Relaxed structures from a DFT study of an O vacancy near the interface of amorphous ZrO2 on amorphous Al2O3

They can include metastable forms and reference structures, such as a clean host or a free molecule. Learned potentials proposed many of the starting structures, and made any amorphous part.

A periodic cell (Al52O157Zr40, charge +2), relaxed in r2SCAN:
249
Lattice="11 0 0 0 11 0 0 0 23.5601" pbc="T T T"
Al 7.788 5.697 0.038
O 0.728 4.434 0.174
Zr 0.05 6.48 0.221
Al 3.224 7.017 0.161
Zr 1.06 9.402 0.345
Zr 4.632 2.239 0.403
O 3.749 5.287 0.52
O 2.292 0.049 0.574
O 9.588 3.118 0.618
O 7.111 7.224 0.56
Zr 8.125 1.798 0.864
O 8.841 10.897 0.923
O 10.05 8.232 1.03
Zr 7.989 8.94 1.005
Zr 4.453 9.982 1.051
O 1.692 7.463 1.248
O 4.376 7.706 1.419
O 0.837 1.882 1.637
O 7.408 4.939 1.621
O 6.336 9.913 1.734
O 4.368 1.001 1.946
Zr 5.326 5.754 1.928
O 4.984 3.606 2.027
O 10.207 5.805 2.123
Zr 0.025 3.746 2.217
O 0.731 9.74 2.376
O 6.988 1.492 2.589
O 3.314 9.815 2.724
Zr 2.044 0.535 2.75
O 1.642 4.296 3.089
Zr 10.548 8.069 3.061
O 8.45 8.991 3.081
Zr 2.918 7.893 3.301
Zr 8.276 5.287 3.424
O 3.893 6.101 3.39
O 6.603 6.644 3.405
Zr 5.176 2.312 3.574
O 9.496 3.572 3.621
Zr 7.318 10.708 3.655
O 1.159 7.088 3.924
O 9.064 0.708 4.149
O 3.287 1.525 4.082
O 6.922 3.847 4.217
O 9.316 6.943 4.383
O 0.955 0.712 4.453
O 5.933 9.434 4.463
O 4.398 3.816 4.721
Zr 2.683 4.925 4.658
Zr 7.398 7.872 4.898
Zr 8.345 2.457 5.024
O 10.795 8.951 4.981
O 6.495 1.31 5.116
O 3.354 8.315 5.22
Zr 10.372 10.833 5.513
O 1.775 3.345 5.649
O 8.319 9.732 5.59
O 7.492 5.912 5.706
Zr 2.333 1.368 5.965
Zr 5.806 4.681 6.008
Zr 10.883 7.12 6.046
O 1.572 5.882 6.156
Zr 4.719 9.391 6.199
O 4.143 0.371 6.281
O 9.999 1.925 6.289
O 10.16 5.157 6.296
O 4.127 5.842 6.443
O 7.671 3.406 6.719
O 6.477 8.251 6.686
O 1.283 10.837 6.767
O 4.832 3.211 7.224
Zr 0.705 4.093 7.223
O 1.061 8.055 7.448
Zr 5.723 1.376 7.485
Zr 8.466 5.216 7.551
O 9.311 7.324 7.632
Zr 7.788 9.657 7.586
O 9.893 10.417 7.553
O 7.749 0.774 7.693
Zr 2.845 6.87 7.672
O 1.554 2.297 7.922
O 5.799 10.307 7.941
O 6.399 5.257 7.99
O 3.73 8.707 8.004
Zr 9.51 1.6 8.276
O 9.969 3.718 8.427
Zr 0.72 9.853 8.442
O 1.528 5.422 8.546
O 3.971 0.973 8.858
Zr 5.073 4.193 9.065
O 6.153 2.395 9.259
O 4.075 6.042 9.437
O 10.956 0.709 9.524
O 8.39 9.299 9.508
O 8.578 5.576 9.583
Zr 4.305 10.033 9.568
Zr 2.258 1.761 9.771
O 3.187 3.631 9.825
O 2.174 10.413 9.825
Zr 9.451 7.45 9.9
O 0.04 8.72 10.051
O 8.915 2.184 10.16
O 5.798 8.491 10.184
O 2.262 7.406 10.284
Zr 2.086 5.349 10.508
O 0.757 3.733 10.634
Zr 9.577 4.064 10.646
O 5.846 10.955 10.678
O 5.607 4.045 11.11
O 10.633 6.094 11.095
Zr 4.492 7.253 11.079
Zr 5.662 1.884 11.167
Zr 7.293 9.624 11.206
O 3.739 1.545 11.444
Zr 10.182 0.846 11.473
Zr 1.563 8.97 11.546
O 3.678 9.105 11.46
O 8.449 7.843 11.6
O 1.299 1.446 11.737
O 8.217 0.355 11.974
O 8.255 4.488 12.215
O 3.241 5.945 12.217
O 10.178 2.708 12.329
Al 0.879 3.179 12.343
Al 6.516 4.831 12.342
O 6.167 6.565 12.259
O 10.953 10.121 12.323
Al 2.742 1.245 12.901
Al 10.756 6.33 12.863
O 6.493 2.122 13.004
O 1.125 7.497 13.021
Al 7.565 7.364 13.126
O 0.684 4.828 13.175
O 6.997 9.115 13.194
O 2.136 10.478 13.425
O 2.256 2.964 13.472
Al 8.124 1.324 13.574
O 9.111 6.373 13.744
Al 2.709 6.663 13.778
O 4.235 0.698 13.874
O 9.799 0.702 13.949
O 6.622 4.616 14.114
Al 0.34 10.674 14.074
Al 8.414 4.555 14.18
O 3.565 8.214 14.155
Al 5.649 1.526 14.454
O 8.653 2.82 14.515
Al 3.594 10.049 14.456
Al 1.531 4.185 14.742
O 4.39 5.84 14.691
O 7.032 0.443 14.773
O 6.784 7.383 14.948
Al 6.882 9.66 14.883
O 0.92 1.255 14.973
Al 10.262 2.144 15.062
O 1.937 5.926 15.242
Al 4.907 7.515 15.16
Al 5.383 4.573 15.357
O 10.848 3.874 15.458
O 5.176 9.512 15.467
O 10.885 9.679 15.479
O 5.29 2.751 15.695
O 8.277 9.208 15.905
O 2.415 3.315 16.044
O 8.467 5.239 16.003
O 3.11 10.884 16.021
Al 2.248 1.475 16.096
Al 8.263 7.327 16.078
O 10.046 7.073 16.478
O 9.829 1.3 16.57
Al 10.292 5.196 16.609
Al 9.391 10.488 16.591
O 4.214 7.311 16.826
Al 0.083 8.485 16.766
Al 2.453 6.334 16.957
O 5.839 4.904 17.093
Al 4.368 10.308 17.189
Al 5.641 2.367 17.458
Al 7.602 4.849 17.548
O 0.874 5.287 17.516
O 1.626 7.899 17.454
O 5.471 0.643 17.637
O 7.352 7.104 17.641
O 7.379 2.947 17.698
O 8.109 0.152 17.823
O 2.32 1.767 17.821
Al 8.71 1.794 17.794
Al 2.118 3.651 17.802
O 10.372 9.725 17.901
Al 5.575 7.553 17.95
O 3.199 5.128 18.1
O 5.5 9.272 18.117
O 9.621 4.467 18.188
O 2.992 10.142 18.535
O 4.542 3.077 18.664
Al 4.884 4.894 18.678
Al 6.75 10.434 18.682
Al 2.129 8.687 18.963
Al 2.433 0.689 19.167
Al 0.118 5.045 19.239
O 1.079 3.476 19.264
O 7.606 5.271 19.318
O 5.239 6.551 19.312
O 9.407 2.101 19.426
Al 8.015 7.159 19.439
O 7.643 9.038 19.496
Al 10.624 10.37 19.551
O 0.762 0.743 19.749
O 9.728 6.947 19.706
Al 8.707 3.952 19.788
O 0.704 9.036 19.954
O 6.639 0.468 20.247
O 1.081 6.198 20.173
O 3.006 7.827 20.193
Al 0.125 2.373 20.281
O 3.581 1.162 20.394
Al 4.042 3.043 20.481
O 5.303 4.44 20.47
Al 8.216 1.266 20.699
Al 0.027 7.559 20.665
O 9.412 10.826 20.716
O 7.642 2.993 20.793
O 10.187 4.139 20.784
Al 2.678 6.112 20.955
Al 5.817 6.065 21.075
O 7.124 7.245 21.055
O 2.911 4.298 21.249
Al 7.058 8.999 21.157
O 5.304 9.559 21.221
Al 5.093 0.499 21.299
Al 3.993 8.46 21.491
O 5.068 2.352 21.757
Al 6.405 3.504 21.87
O 4.37 6.78 21.923
O 0.328 2.359 22.089
O 8.454 1.278 22.442
O 0.111 8.001 22.368
O 6.6 5.131 22.456
O 8.067 9.453 22.518
O 1.977 6.215 22.617
Al 9.337 10.759 22.593
Al 10.321 3.809 22.656
O 9.429 5.466 22.956
O 3.121 8.817 23.014
O 0.074 10.909 22.999
O 4.929 0.293 23.087
Al 2.472 4.415 23.067
Al 1.213 1.436 23.448
O 2.718 2.647 23.39
O 6.598 2.767 23.553

A periodic cell (Al52O157Zr40, charge +2), relaxed in r2SCAN:
249
Lattice="11 0 0 0 11 0 0 0 23.5601" pbc="T T T"
O 6.63 2.756 0.004
Al 7.787 5.689 0.006
O 0.742 4.429 0.17
Zr 0.05 6.475 0.21
Al 3.228 7.018 0.166
Zr 1.07 9.396 0.337
Zr 4.653 2.248 0.413
O 3.76 5.291 0.524
O 7.109 7.213 0.536
O 2.309 0.04 0.563
O 9.617 3.1 0.602
Zr 8.156 1.78 0.871
O 8.856 10.879 0.925
O 10.051 8.218 1.025
Zr 7.991 8.925 1.006
Zr 4.459 9.983 1.042
O 1.694 7.461 1.245
O 4.384 7.707 1.419
O 0.859 1.877 1.631
O 7.421 4.94 1.6
O 6.341 9.908 1.728
O 4.374 1.003 1.944
Zr 5.342 5.76 1.925
O 5.002 3.608 2.026
O 10.214 5.792 2.109
Zr 0.04 3.741 2.209
O 0.737 9.74 2.366
O 6.999 1.486 2.583
Zr 2.057 0.533 2.748
O 3.324 9.813 2.718
O 1.656 4.293 3.083
Zr 10.564 8.068 3.054
O 8.457 8.986 3.078
Zr 2.935 7.892 3.302
Zr 8.291 5.285 3.405
O 3.91 6.101 3.391
O 6.622 6.646 3.391
Zr 5.189 2.308 3.576
O 9.507 3.565 3.606
Zr 7.329 10.704 3.652
O 1.173 7.086 3.916
O 9.075 0.706 4.142
O 3.3 1.52 4.083
O 6.936 3.848 4.206
O 0.966 0.709 4.448
O 9.331 6.938 4.371
O 5.943 9.432 4.46
O 4.411 3.814 4.715
Zr 2.694 4.922 4.654
Zr 7.414 7.87 4.894
Zr 8.356 2.456 5.017
O 10.806 8.949 4.974
O 6.505 1.31 5.109
O 3.367 8.316 5.219
Zr 10.383 10.831 5.51
O 1.787 3.344 5.646
O 8.332 9.732 5.585
O 7.503 5.914 5.697
Zr 2.342 1.365 5.965
Zr 5.821 4.68 6
Zr 10.892 7.12 6.044
O 1.583 5.882 6.149
Zr 4.732 9.392 6.2
O 4.151 0.372 6.287
O 10.008 1.923 6.281
O 10.172 5.155 6.289
O 4.138 5.838 6.437
O 7.682 3.409 6.709
O 6.489 8.253 6.682
O 1.29 10.835 6.762
O 4.844 3.212 7.216
Zr 0.717 4.093 7.219
O 1.072 8.056 7.443
Zr 5.732 1.379 7.489
Zr 8.479 5.218 7.544
O 9.324 7.323 7.622
Zr 7.799 9.659 7.584
O 9.903 10.416 7.55
O 7.76 0.776 7.689
Zr 2.857 6.871 7.663
O 1.562 2.294 7.92
O 5.81 10.307 7.941
O 6.412 5.261 7.978
O 3.738 8.708 7.999
Zr 9.524 1.599 8.271
O 9.982 3.719 8.421
Zr 0.73 9.852 8.443
O 1.536 5.426 8.54
O 3.988 0.982 8.872
Zr 5.082 4.203 9.054
O 6.169 2.405 9.252
O 4.082 6.048 9.428
O 10.966 0.708 9.523
O 8.396 9.295 9.504
O 8.588 5.578 9.574
Zr 4.31 10.034 9.568
Zr 2.258 1.764 9.778
O 3.199 3.63 9.811
O 2.182 10.418 9.821
Zr 9.458 7.448 9.903
O 0.05 8.715 10.047
O 8.927 2.183 10.15
O 5.8 8.494 10.182
O 2.272 7.406 10.293
Zr 2.098 5.344 10.502
O 0.777 3.727 10.638
Zr 9.586 4.064 10.642
O 5.843 10.956 10.687
O 5.605 4.054 11.098
O 10.64 6.085 11.096
Zr 4.491 7.258 11.08
Zr 5.649 1.891 11.15
Zr 7.297 9.626 11.202
Zr 10.181 0.853 11.471
O 3.73 1.554 11.454
O 3.68 9.111 11.46
O 8.457 7.843 11.599
Zr 1.564 8.965 11.556
O 1.294 1.446 11.747
O 8.211 0.364 11.962
O 8.254 4.484 12.195
O 3.25 5.926 12.207
O 10.178 2.718 12.319
Al 6.521 4.835 12.327
O 6.172 6.57 12.25
O 10.942 10.116 12.316
Al 0.883 3.184 12.357
Al 2.733 1.239 12.909
Al 10.768 6.313 12.868
O 6.478 2.13 12.987
O 1.133 7.485 13.021
Al 7.569 7.364 13.125
O 0.688 4.815 13.193
O 7.009 9.119 13.19
O 2.125 10.466 13.416
O 2.252 2.951 13.499
Al 8.116 1.34 13.558
O 9.115 6.354 13.733
Al 2.726 6.633 13.777
O 4.215 0.696 13.89
O 9.79 0.718 13.928
O 6.628 4.625 14.1
O 3.568 8.199 14.136
Al 0.317 10.672 14.064
Al 8.417 4.567 14.174
Al 5.637 1.533 14.436
Al 3.586 10.026 14.444
O 8.65 2.833 14.502
O 4.396 5.845 14.675
O 7.025 0.463 14.759
Al 1.539 4.152 14.789
O 6.788 7.376 14.938
Al 6.874 9.684 14.868
O 0.9 1.245 14.964
Al 10.252 2.154 15.06
O 1.95 5.894 15.236
Al 4.908 7.521 15.158
Al 5.389 4.584 15.336
O 5.176 9.518 15.443
O 10.852 3.871 15.481
O 10.849 9.697 15.474
O 5.291 2.767 15.671
O 8.244 9.236 15.915
O 8.454 5.229 16.019
O 3.076 10.816 16.011
Al 2.222 1.408 16.089
O 2.447 3.256 16.089
Al 8.237 7.362 16.086
O 10.003 7.112 16.447
O 9.802 1.312 16.559
Al 10.271 5.221 16.611
Al 9.368 10.506 16.597
O 4.232 7.327 16.819
Al 0.058 8.504 16.761
Al 2.353 6.325 16.959
O 5.817 4.878 17.097
Al 4.355 10.315 17.185
Al 5.61 2.398 17.432
O 1.628 7.952 17.413
O 0.798 5.458 17.507
O 5.427 0.683 17.64
Al 7.584 4.851 17.559
O 7.332 7.115 17.64
O 7.345 2.952 17.729
O 8.091 0.178 17.827
O 2.353 1.613 17.811
Al 8.704 1.816 17.801
Al 2.476 3.45 17.885
Al 5.572 7.592 17.941
O 10.358 9.746 17.902
O 3.157 5.18 18.094
O 5.516 9.307 18.094
O 9.657 4.433 18.194
O 4.332 3.114 18.564
Al 4.838 4.959 18.646
O 3.037 10.101 18.573
Al 6.746 10.459 18.694
Al 2.134 8.664 18.952
Al 2.457 0.624 19.21
O 1.208 3.437 19.205
Al 0.24 4.987 19.159
O 7.642 5.29 19.319
O 5.245 6.58 19.301
O 9.443 2.089 19.42
Al 8.002 7.186 19.437
O 7.613 9.057 19.505
Al 10.633 10.364 19.554
O 9.695 7.046 19.723
O 0.787 0.725 19.775
Al 8.771 3.987 19.787
O 0.72 9.033 19.947
O 6.647 0.509 20.248
O 1.071 6.183 20.174
O 3.003 7.809 20.192
Al 0.18 2.379 20.256
O 3.608 1.181 20.401
O 5.312 4.41 20.36
Al 4.04 3.061 20.506
Al 8.254 1.271 20.693
Al 0.026 7.558 20.657
O 9.419 10.813 20.718
O 7.717 3.019 20.809
O 10.281 4.116 20.75
Al 5.819 6.04 21.038
Al 2.669 6.117 20.961
O 7.108 7.24 21.056
Al 7.054 8.99 21.168
O 5.306 9.568 21.219
Al 5.115 0.507 21.306
O 2.929 4.308 21.262
Al 4.007 8.445 21.479
O 5.093 2.378 21.76
Al 6.468 3.467 21.892
O 4.378 6.759 21.902
O 0.369 2.347 22.076
O 8.458 1.262 22.444
O 6.587 5.111 22.426
O 0.126 8.001 22.366
O 8.068 9.444 22.522
Al 10.354 3.793 22.639
O 1.983 6.214 22.623
Al 9.344 10.744 22.59
O 9.434 5.443 22.927
O 3.139 8.807 23.006
O 0.081 10.904 23
O 4.95 0.306 23.087
Al 2.487 4.418 23.079
Al 1.233 1.428 23.442
O 2.741 2.648 23.39

A periodic cell (Al52O157Zr40, charge +2), relaxed in HSE06:
249
Lattice="11 0 0 0 11 0 0 0 23.5601" pbc="T T T"
O 6.624 2.743 0.001
Al 7.788 5.691 0
O 0.747 4.431 0.194
Zr 0.046 6.473 0.228
Al 3.218 7.019 0.196
Zr 4.655 2.227 0.411
Zr 1.056 9.397 0.353
O 3.761 5.296 0.543
O 7.165 7.237 0.501
O 2.296 0.035 0.574
O 9.622 3.087 0.621
Zr 8.156 1.778 0.857
O 8.845 10.887 0.909
O 10.056 8.217 1.04
Zr 7.994 8.939 0.994
Zr 4.455 9.982 1.056
O 1.685 7.471 1.254
O 4.378 7.681 1.458
O 0.876 1.887 1.65
O 7.394 4.962 1.597
O 6.334 9.896 1.714
O 4.371 0.986 1.943
O 4.991 3.584 2.03
Zr 5.314 5.731 1.958
O 10.211 5.771 2.102
Zr 0.046 3.752 2.222
O 0.71 9.768 2.358
O 6.996 1.474 2.56
Zr 2.05 0.523 2.748
O 3.297 9.791 2.707
O 1.627 4.295 3.147
Zr 10.552 8.11 3.067
O 8.45 8.998 3.072
Zr 2.942 7.876 3.318
Zr 8.29 5.293 3.384
O 3.894 6.073 3.412
O 6.622 6.641 3.394
Zr 5.194 2.284 3.571
O 9.501 3.577 3.6
Zr 7.335 10.71 3.652
O 1.158 7.157 3.921
O 9.075 0.712 4.128
O 3.304 1.495 4.085
O 6.952 3.856 4.194
O 9.328 6.94 4.352
O 0.973 0.692 4.451
O 5.958 9.441 4.461
O 4.449 3.78 4.729
Zr 2.737 4.869 4.685
Zr 7.422 7.875 4.878
Zr 8.359 2.461 4.994
O 10.773 8.956 4.989
O 6.52 1.313 5.072
O 3.414 8.302 5.216
Zr 10.369 10.843 5.507
O 8.323 9.755 5.574
O 1.822 3.318 5.688
O 7.512 5.928 5.697
Zr 2.34 1.336 5.954
Zr 5.868 4.656 6.003
Zr 10.925 7.12 6.03
O 1.618 5.878 6.125
Zr 4.757 9.39 6.201
O 4.147 0.362 6.309
O 9.981 1.891 6.274
O 10.224 5.162 6.297
O 4.16 5.797 6.445
O 7.724 3.441 6.669
O 6.514 8.271 6.664
O 1.265 10.838 6.763
O 4.901 3.204 7.228
Zr 0.746 4.092 7.235
O 1.105 8.053 7.419
Zr 5.714 1.361 7.539
Zr 8.519 5.231 7.518
O 9.888 10.417 7.542
Zr 2.885 6.861 7.629
O 9.37 7.298 7.613
Zr 7.803 9.682 7.569
O 7.747 0.786 7.712
O 1.563 2.278 7.938
O 5.813 10.293 7.942
O 6.449 5.242 7.972
O 3.775 8.68 7.988
Zr 9.531 1.593 8.27
O 10.012 3.707 8.404
Zr 0.713 9.845 8.431
O 1.589 5.421 8.518
O 4.013 0.964 8.9
Zr 5.125 4.208 9.052
O 6.168 2.398 9.27
O 4.11 6.035 9.447
O 10.944 0.672 9.517
O 8.618 5.568 9.543
O 8.368 9.255 9.477
Zr 4.315 10.006 9.567
Zr 2.284 1.757 9.774
O 3.236 3.609 9.783
O 2.183 10.4 9.781
Zr 9.454 7.436 9.897
O 0.055 8.691 10.025
O 8.963 2.193 10.136
O 5.781 8.496 10.201
O 2.286 7.378 10.3
Zr 2.164 5.325 10.471
O 0.811 3.763 10.64
Zr 9.606 4.073 10.634
O 5.836 10.947 10.695
Zr 5.627 1.881 11.149
O 5.618 4.039 11.094
O 10.603 6.085 11.102
Zr 4.485 7.257 11.092
Zr 7.3 9.621 11.19
O 3.657 9.102 11.44
Zr 10.193 0.863 11.464
O 3.721 1.559 11.462
Zr 1.556 8.945 11.532
O 8.448 7.846 11.581
O 1.3 1.458 11.72
O 8.232 0.348 11.934
O 8.263 4.485 12.174
O 3.256 5.916 12.205
O 6.172 6.563 12.238
O 10.193 2.732 12.284
Al 0.891 3.198 12.35
Al 6.534 4.831 12.313
O 10.965 10.123 12.295
Al 2.723 1.238 12.912
Al 10.767 6.307 12.862
O 6.478 2.106 12.968
O 1.133 7.481 13.003
Al 7.571 7.359 13.109
O 0.681 4.815 13.208
O 7.014 9.114 13.169
O 2.126 10.477 13.422
Al 8.119 1.328 13.534
O 2.234 2.941 13.506
O 9.111 6.35 13.726
Al 2.721 6.629 13.772
O 4.213 0.701 13.89
O 9.807 0.731 13.889
O 6.636 4.622 14.085
O 3.564 8.197 14.131
Al 0.32 10.671 14.056
Al 8.424 4.566 14.158
Al 5.645 1.522 14.428
Al 3.586 10.031 14.447
O 8.655 2.829 14.469
O 7.032 0.447 14.735
O 4.407 5.845 14.673
Al 1.525 4.148 14.796
O 6.79 7.391 14.929
Al 6.874 9.665 14.853
O 0.889 1.238 14.978
Al 10.246 2.151 15.051
O 1.956 5.889 15.234
Al 4.902 7.523 15.155
Al 5.402 4.583 15.326
O 5.174 9.515 15.427
O 10.841 3.867 15.489
O 10.838 9.697 15.466
O 5.306 2.764 15.659
O 8.239 9.234 15.914
O 8.453 5.229 16.021
O 3.082 10.824 16.013
Al 2.215 1.408 16.09
O 2.437 3.25 16.09
Al 8.235 7.362 16.085
O 9.999 7.116 16.447
O 9.766 1.306 16.537
Al 10.264 5.222 16.618
Al 9.358 10.502 16.597
O 4.235 7.327 16.815
Al 0.054 8.509 16.758
Al 2.347 6.324 16.956
O 5.815 4.865 17.093
Al 4.35 10.328 17.193
Al 5.611 2.408 17.425
O 1.623 7.954 17.417
O 0.794 5.461 17.508
O 5.428 0.691 17.642
Al 7.578 4.856 17.56
O 7.328 7.109 17.638
O 7.347 2.954 17.726
O 8.089 0.174 17.839
O 2.345 1.614 17.812
Al 8.696 1.812 17.799
Al 2.474 3.449 17.884
Al 5.571 7.595 17.939
O 10.364 9.757 17.896
O 3.151 5.176 18.082
O 5.51 9.312 18.086
O 9.664 4.44 18.205
O 4.327 3.115 18.559
Al 4.828 4.957 18.638
O 3.027 10.104 18.577
Al 6.74 10.457 18.698
Al 2.126 8.665 18.961
Al 2.454 0.63 19.213
O 1.21 3.438 19.212
Al 0.245 4.987 19.162
O 7.642 5.288 19.317
O 5.238 6.576 19.291
O 9.441 2.088 19.413
Al 7.998 7.183 19.441
O 7.601 9.053 19.501
Al 10.632 10.369 19.552
O 0.786 0.73 19.781
Al 8.771 3.981 19.784
O 9.685 7.052 19.75
O 0.707 9.031 19.948
O 1.067 6.179 20.189
O 2.987 7.819 20.215
O 6.643 0.495 20.259
Al 0.178 2.385 20.268
O 3.609 1.186 20.4
O 5.302 4.409 20.353
Al 4.036 3.066 20.51
Al 8.251 1.269 20.686
Al 0.024 7.557 20.673
O 9.419 10.818 20.714
O 7.7 3.009 20.788
O 10.273 4.095 20.762
Al 5.817 6.034 21.028
Al 2.667 6.12 20.984
O 7.091 7.246 21.048
Al 7.048 8.996 21.165
O 5.298 9.565 21.227
Al 5.107 0.502 21.309
O 2.93 4.31 21.278
Al 4.008 8.435 21.497
O 5.086 2.378 21.766
Al 6.47 3.458 21.89
O 4.372 6.744 21.892
O 0.381 2.35 22.092
O 8.475 1.281 22.434
O 6.603 5.105 22.408
O 0.133 7.991 22.384
O 8.065 9.46 22.515
O 1.982 6.211 22.646
Al 9.345 10.755 22.582
Al 10.36 3.787 22.659
O 9.445 5.433 22.943
O 3.161 8.799 23.035
O 0.08 10.898 23.007
O 4.927 0.3 23.091
Al 2.492 4.418 23.093
O 2.755 2.651 23.408
Al 1.233 1.431 23.461

A periodic cell (Al52O157Zr40, charge +2), relaxed in HSE06:
249
Lattice="11 0 0 0 11 0 0 0 23.5601" pbc="T T T"
Al 7.788 5.703 0.033
O 0.73 4.439 0.199
Zr 0.045 6.481 0.24
Al 3.214 7.02 0.19
Zr 4.632 2.22 0.402
Zr 1.046 9.405 0.362
O 3.749 5.293 0.539
O 7.165 7.251 0.526
O 2.276 0.047 0.586
O 9.589 3.108 0.636
Zr 8.122 1.799 0.851
O 8.828 10.909 0.91
O 10.054 8.234 1.045
Zr 7.991 8.956 0.996
Zr 4.447 9.984 1.066
O 1.682 7.476 1.258
O 4.369 7.682 1.459
O 7.38 4.964 1.619
O 0.852 1.895 1.657
O 6.327 9.904 1.722
O 4.363 0.987 1.946
O 4.971 3.586 2.033
Zr 5.296 5.727 1.962
O 10.204 5.791 2.118
Zr 0.028 3.761 2.231
O 0.702 9.77 2.368
O 6.982 1.483 2.567
O 3.284 9.795 2.713
Zr 2.034 0.527 2.75
Zr 10.534 8.11 3.073
O 8.441 9.004 3.077
O 1.61 4.299 3.156
Zr 2.925 7.879 3.316
Zr 8.271 5.297 3.406
O 3.876 6.074 3.412
O 6.601 6.643 3.41
Zr 5.179 2.289 3.57
O 9.488 3.587 3.615
Zr 7.322 10.717 3.655
O 1.142 7.159 3.929
O 9.061 0.717 4.136
O 3.288 1.502 4.085
O 6.935 3.858 4.206
O 9.312 6.947 4.366
O 0.958 0.697 4.457
O 5.946 9.446 4.465
O 4.433 3.784 4.736
Zr 2.723 4.874 4.69
Zr 7.405 7.88 4.883
Zr 8.345 2.463 5.003
O 10.761 8.96 4.996
O 6.506 1.315 5.08
O 3.399 8.306 5.216
Zr 10.355 10.846 5.51
O 8.309 9.758 5.58
O 1.808 3.322 5.693
O 7.499 5.928 5.705
Zr 2.328 1.341 5.955
Zr 5.85 4.659 6.013
Zr 10.913 7.122 6.033
O 1.604 5.881 6.133
Zr 4.741 9.391 6.2
O 4.136 0.365 6.305
O 9.969 1.895 6.283
O 10.209 5.166 6.305
O 4.145 5.803 6.452
O 7.71 3.44 6.68
O 6.499 8.272 6.668
O 1.255 10.842 6.768
O 4.885 3.206 7.238
Zr 0.731 4.094 7.24
O 1.091 8.055 7.425
Zr 5.702 1.361 7.536
Zr 8.503 5.23 7.526
O 9.876 10.419 7.545
Zr 2.87 6.863 7.639
O 9.354 7.301 7.625
Zr 7.789 9.683 7.572
O 7.734 0.788 7.718
O 1.551 2.283 7.943
O 5.8 10.295 7.944
O 6.434 5.24 7.983
O 3.763 8.681 7.992
Zr 9.515 1.596 8.276
O 9.996 3.71 8.411
Zr 0.7 9.848 8.43
O 1.578 5.419 8.525
O 3.992 0.957 8.887
Zr 5.114 4.2 9.065
O 6.149 2.389 9.28
O 10.928 0.673 9.521
O 4.102 6.03 9.459
O 8.358 9.262 9.482
O 8.603 5.568 9.553
Zr 4.307 10.006 9.568
Zr 2.283 1.757 9.77
O 3.221 3.613 9.798
O 2.171 10.395 9.788
Zr 9.441 7.441 9.894
O 0.041 8.697 10.028
O 8.948 2.197 10.147
O 5.776 8.496 10.204
O 2.273 7.38 10.289
Zr 2.15 5.332 10.478
O 0.786 3.775 10.638
Zr 9.594 4.075 10.639
O 5.832 10.947 10.692
O 5.617 4.033 11.109
O 10.59 6.099 11.102
Zr 4.483 7.255 11.094
Zr 5.638 1.877 11.17
Zr 7.292 9.622 11.195
O 3.65 9.097 11.442
Zr 10.191 0.86 11.468
O 3.727 1.556 11.455
Zr 1.55 8.954 11.52
O 8.435 7.849 11.583
O 1.301 1.462 11.711
O 8.232 0.343 11.947
O 8.261 4.493 12.197
O 3.242 5.94 12.217
O 6.163 6.561 12.249
O 10.188 2.727 12.294
Al 0.883 3.198 12.337
Al 6.526 4.83 12.332
O 10.974 10.131 12.302
Al 2.729 1.249 12.907
Al 10.751 6.327 12.859
O 6.489 2.101 12.988
O 1.12 7.498 13.004
Al 7.562 7.364 13.113
O 0.672 4.832 13.192
O 6.999 9.114 13.176
O 2.133 10.493 13.434
O 2.233 2.959 13.48
Al 8.123 1.315 13.552
O 9.102 6.374 13.738
Al 2.696 6.665 13.773
O 4.228 0.707 13.879
O 9.813 0.72 13.908
O 6.627 4.616 14.102
Al 0.339 10.677 14.067
Al 8.417 4.558 14.166
O 3.557 8.215 14.153
Al 5.655 1.519 14.45
O 8.655 2.819 14.484
Al 3.59 10.059 14.463
O 4.398 5.842 14.695
O 7.036 0.43 14.752
Al 1.513 4.185 14.751
O 6.78 7.402 14.943
Al 6.877 9.643 14.871
O 0.905 1.251 14.989
Al 10.253 2.144 15.053
O 1.939 5.926 15.242
Al 4.896 7.518 15.161
Al 5.395 4.576 15.352
O 10.832 3.874 15.467
O 5.168 9.515 15.457
O 10.869 9.683 15.472
O 5.305 2.751 15.688
O 8.268 9.209 15.907
O 2.397 3.313 16.048
O 8.463 5.244 16.004
O 3.111 10.895 16.028
Al 2.236 1.478 16.101
Al 8.258 7.329 16.078
O 9.79 1.295 16.547
O 10.04 7.08 16.478
Al 10.283 5.201 16.616
Al 9.378 10.486 16.594
O 4.212 7.314 16.826
Al 0.077 8.493 16.764
Al 2.448 6.336 16.956
O 5.838 4.897 17.092
Al 4.364 10.319 17.196
Al 5.641 2.376 17.457
O 0.866 5.293 17.52
O 1.62 7.904 17.457
O 5.471 0.65 17.642
Al 7.598 4.858 17.553
O 7.347 7.099 17.642
O 7.38 2.952 17.7
O 8.106 0.151 17.837
O 2.307 1.773 17.826
Al 8.7 1.792 17.795
Al 2.106 3.657 17.804
O 10.377 9.739 17.897
Al 5.572 7.555 17.95
O 3.192 5.126 18.089
O 5.495 9.276 18.111
O 9.617 4.478 18.197
O 2.982 10.146 18.54
O 4.538 3.08 18.663
Al 4.874 4.893 18.673
Al 6.744 10.434 18.687
Al 2.12 8.69 18.972
Al 2.43 0.697 19.171
Al 0.113 5.052 19.247
O 1.071 3.484 19.269
O 7.603 5.273 19.323
O 5.229 6.547 19.306
O 9.405 2.103 19.422
Al 8.013 7.158 19.445
O 7.634 9.036 19.494
Al 10.623 10.38 19.55
O 9.724 6.944 19.728
O 0.76 0.752 19.758
Al 8.702 3.947 19.786
O 0.689 9.036 19.955
O 1.078 6.197 20.191
O 2.989 7.84 20.216
O 6.636 0.455 20.261
Al 0.119 2.384 20.293
O 3.582 1.168 20.393
Al 4.041 3.048 20.485
O 5.297 4.438 20.468
Al 8.212 1.265 20.694
Al 0.026 7.56 20.681
O 9.411 10.833 20.714
O 7.626 2.984 20.777
O 10.177 4.123 20.795
Al 2.676 6.116 20.98
O 7.108 7.254 21.048
Al 5.816 6.062 21.066
Al 7.052 9.009 21.155
O 5.295 9.559 21.23
Al 5.084 0.495 21.303
O 2.913 4.302 21.265
Al 3.993 8.453 21.509
O 5.06 2.352 21.764
Al 6.403 3.5 21.866
O 4.364 6.769 21.916
O 0.337 2.366 22.104
O 8.467 1.298 22.435
O 6.615 5.128 22.439
O 0.117 7.995 22.386
O 8.063 9.471 22.513
O 1.975 6.213 22.641
Al 9.337 10.772 22.588
Al 10.323 3.807 22.676
O 9.439 5.46 22.972
O 3.141 8.812 23.044
O 0.071 10.906 23.009
O 4.906 0.289 23.092
Al 2.476 4.417 23.081
O 2.729 2.652 23.407
Al 1.21 1.443 23.467
O 6.588 2.758 23.551
